Relaxed structures: Fm-3m Ir(100) on P4/nmm WO3(001)

4 cells of Ir(100) on 1 of WO3(001), with [01-1] along [100]; the film is strained by −2.2% and −2.2% in the plane and +1.7% along its normal. The learned potential PET-MAD placed the film on the substrate, for up to three pairs of terminations. DFT then relaxed up to 6 Å on each side of the interface, with the rest of the substrate held and the rest of the film rigid, and the same atoms of each slab alone.

The interface (Ir28O36W12), relaxed in r2SCAN+rVV10:
76
Lattice="5.3025 0 0 0 5.3025 0 0 0 50.4" pbc="T T F"
O 0 2.65 6.836
W 0.006 2.653 8.521
O 1.351 1.299 8.796
O 3.949 1.298 8.798
O 1.346 4.006 8.786
O 3.942 3.998 8.786
W 2.656 0.001 9.212
O 5.3 2.655 10.844
O 2.653 5.3 10.93
W 0 2.651 12.599
O 1.326 1.326 12.855
O 3.977 1.326 12.855
O 1.326 3.977 12.855
O 3.977 3.977 12.855
W 2.651 0 13.112
O 0 2.651 14.766
O 2.651 0 14.865
W 0 2.651 16.519
O 1.326 1.326 16.776
O 3.977 1.326 16.776
O 1.326 3.977 16.776
O 3.977 3.977 16.776
W 2.651 0 17.032
O 0 2.651 18.686
O 2.651 0 18.785
W 0 2.651 20.439
O 1.326 1.326 20.696
O 3.977 1.326 20.696
O 1.326 3.977 20.696
O 3.977 3.977 20.696
W 2.651 0 20.952
O 0 2.651 22.607
O 2.651 0 22.705
W 0 2.651 24.36
O 1.326 1.326 24.616
O 3.977 1.326 24.616
O 1.326 3.977 24.616
O 3.977 3.977 24.616
W 2.651 0 24.835
O 5.301 2.654 26.528
O 2.651 0 26.642
W 0 2.652 28.253
W 2.651 0.001 28.647
O 1.213 1.249 28.612
O 3.902 1.439 28.612
O 1.4 3.866 28.614
O 4.089 4.057 28.616
O 2.649 0.005 30.501
Ir 1.274 0.008 32.015
Ir 4.025 0.009 32.015
Ir 1.319 2.659 32.059
Ir 3.98 2.66 32.059
Ir 2.65 1.34 33.928
Ir 5.301 1.333 33.917
Ir 2.649 3.98 33.928
Ir 5.301 3.986 33.917
Ir 1.321 0.009 35.876
Ir 3.978 0.009 35.876
Ir 1.326 2.66 35.884
Ir 3.973 2.66 35.884
Ir 2.649 1.335 37.831
Ir 5.3 1.335 37.831
Ir 2.649 3.986 37.831
Ir 5.3 3.986 37.831
Ir 1.325 0.007 39.79
Ir 3.976 0.007 39.79
Ir 1.325 2.659 39.79
Ir 3.976 2.659 39.79
Ir 0.001 1.331 41.742
Ir 2.652 1.331 41.742
Ir 0.001 3.982 41.742
Ir 2.652 3.982 41.742
Ir 1.329 0.003 43.613
Ir 3.98 0.003 43.613
Ir 1.329 2.655 43.613
Ir 3.98 2.655 43.613

The strained slab of Fm-3m Ir(100) alone (Ir28), relaxed in r2SCAN+rVV10:
28
Lattice="5.3025 0 0 0 5.3025 0 0 0 25.6" pbc="T T F"
Ir 1.322 0.014 7.022
Ir 3.973 0.014 7.022
Ir 1.322 2.665 7.022
Ir 3.973 2.665 7.022
Ir 2.648 1.34 8.884
Ir 5.299 1.34 8.884
Ir 2.648 3.991 8.884
Ir 5.299 3.991 8.884
Ir 1.322 0.015 10.849
Ir 3.973 0.015 10.849
Ir 1.322 2.666 10.849
Ir 3.973 2.666 10.849
Ir 2.647 1.341 12.8
Ir 5.298 1.341 12.8
Ir 2.647 3.992 12.8
Ir 5.298 3.992 12.8
Ir 1.322 0.013 14.759
Ir 3.974 0.013 14.759
Ir 1.322 2.665 14.759
Ir 3.974 2.665 14.759
Ir 2.65 1.337 16.711
Ir 5.301 1.337 16.711
Ir 2.65 3.988 16.711
Ir 5.301 3.988 16.711
Ir 1.327 0.009 18.582
Ir 3.978 0.009 18.582
Ir 1.327 2.661 18.582
Ir 3.978 2.661 18.582
